Relaxed structures: P63/mmc Zr(10-10) on P63/mmc MnTe(10-12)

5 cells of Zr(10-10) on 2 of MnTe(10-12), with [2-423] along [1-210]; the film is strained by +0.0% and −4.2% in the plane and +2.1% along its normal. The learned potential PET-MAD placed the film on the substrate, for up to three pairs of terminations. DFT then relaxed up to 6 Å on each side of the interface, with the rest of the substrate held and the rest of the film rigid, and the same atoms of each slab alone.

The strained slab of P63/mmc Zr(10-10) alone (Zr50), relaxed in r2SCAN+rVV10:
50
Lattice="-8.2253 0 0 -4.1127 -9.6915 0 0 0 25.6" pbc="T T F"
Zr -7.661 -9.363 6.712
Zr -10.139 -7.427 6.708
Zr -4.363 -5.484 6.709
Zr -6.848 -3.55 6.711
Zr -1.079 -1.609 6.707
Zr -4.785 -8.392 7.684
Zr -7.251 -6.454 7.684
Zr -9.719 -4.516 7.684
Zr -3.963 -2.578 7.685
Zr -6.428 -0.639 7.684
Zr -8.894 -8.393 9.439
Zr -3.136 -6.456 9.441
Zr -5.604 -4.518 9.439
Zr -8.072 -2.579 9.44
Zr -2.313 -0.641 9.439
Zr -11.773 -9.362 10.515
Zr -6.016 -7.424 10.516
Zr -8.483 -5.485 10.516
Zr -2.727 -3.547 10.516
Zr -5.193 -1.609 10.516
Zr -7.659 -9.364 12.288
Zr -10.127 -7.426 12.288
Zr -4.369 -5.487 12.288
Zr -6.837 -3.549 12.288
Zr -1.079 -1.611 12.288
Zr -4.784 -8.392 13.329
Zr -7.252 -6.454 13.329
Zr -9.719 -4.515 13.329
Zr -3.962 -2.577 13.329
Zr -6.429 -0.639 13.329
Zr -8.891 -8.397 15.121
Zr -3.133 -6.458 15.121
Zr -5.601 -4.52 15.121
Zr -8.068 -2.582 15.121
Zr -2.311 -0.643 15.121
Zr -11.772 -9.363 16.175
Zr -6.014 -7.425 16.175
Zr -8.482 -5.486 16.175
Zr -2.724 -3.548 16.175
Zr -5.192 -1.61 16.175
Zr -7.656 -9.362 17.915
Zr -10.124 -7.424 17.915
Zr -4.366 -5.486 17.915
Zr -6.834 -3.547 17.915
Zr -1.076 -1.609 17.915
Zr -4.779 -8.392 18.939
Zr -7.246 -6.453 18.939
Zr -9.714 -4.515 18.939
Zr -3.956 -2.577 18.939
Zr -6.424 -0.638 18.939
